Computed properties of SrPtAl2Si (I4mm)

The starting structure is a guess, made by putting other elements into another crystal's structure, and relaxing or resizing it with learned potentials.

How was it computed?
r2SCAN: meta-GGA DFT (our DFT code), gave the structure
PBEsol: plane-wave DFT (our DFT code), relaxed for itself
PET-OMAD-S: machine-learned potential, relaxed for itself

Computing times, on virtual CPUs of a shared AMD EPYC server
Method | k-points | One run
r2SCAN (our DFT code) | 9×9×9 | 38 s on 1 CPU
r2SCAN (VASP) | 9×9×9 | not given
PBEsol (our DFT code) | 9×9×9 | 32 s on 1 CPU
OFR2 (VASP) | 9×9×9 | not given
SCAN+rVV10 (VASP) | 9×9×9 | not given
HSE06 (our DFT code) | 9×9×9 | 51 s on 6 CPUs
PET-OMAD-S | n/a | under 1 s on 1 CPU
One run is the wall time to compute the 5-atom cell from scratch, at fixed geometry with those k-points, plus any analysis of its bands, orbitals and charges, which differs between methods.

The density of states is a broadened average over interpolated bands, and can be 20% or more from the value at the Fermi level itself.

Where are the atoms?
data_SrPtAl2Si
_symmetry_space_group_name_H-M 'I4mm'
_symmetry_Int_Tables_number 107
_cell_length_a 4.228
_cell_length_b 4.228
_cell_length_c 10.98
_cell_angle_alpha 90
_cell_angle_beta 90
_cell_angle_gamma 90
loop_
_atom_site_label
_atom_site_fract_x
_atom_site_fract_y
_atom_site_fract_z
Al1 0 0.5 0.2545
Si1 0 0 0.4049
Sr1 0 0 0.9996
Pt1 0 0 0.6325

What does the calculation predict?
Property | Method and value
Formation energy (eV/atom) | r2SCAN gives −0.842, PBEsol gives −0.788, PET-OMAD-S gives −0.782
Volume per atom (Å³) | r2SCAN gives 19.63, PBEsol gives 19.31, PET-OMAD-S gives 19.34
Bulk modulus (GPa) | PBEsol gives 93, PET-OMAD-S gives 85
Density of states at E_F (states/eV per atom) | r2SCAN gives 0.34, PBEsol gives 0.37
Shear modulus (GPa) | PBEsol gives 49, PET-OMAD-S gives 44
Debye temperature from elasticity (K) | PBEsol gives 345, PET-OMAD-S gives 327
Highest phonon at Γ (cm⁻¹) | PBEsol gives 346, PET-OMAD-S gives 335

It has no band gap in r2SCAN. It has none in HSE06 either.

What is known of its stability?
At 0 K, PBEsol finds no imaginary vibration at the zone centre.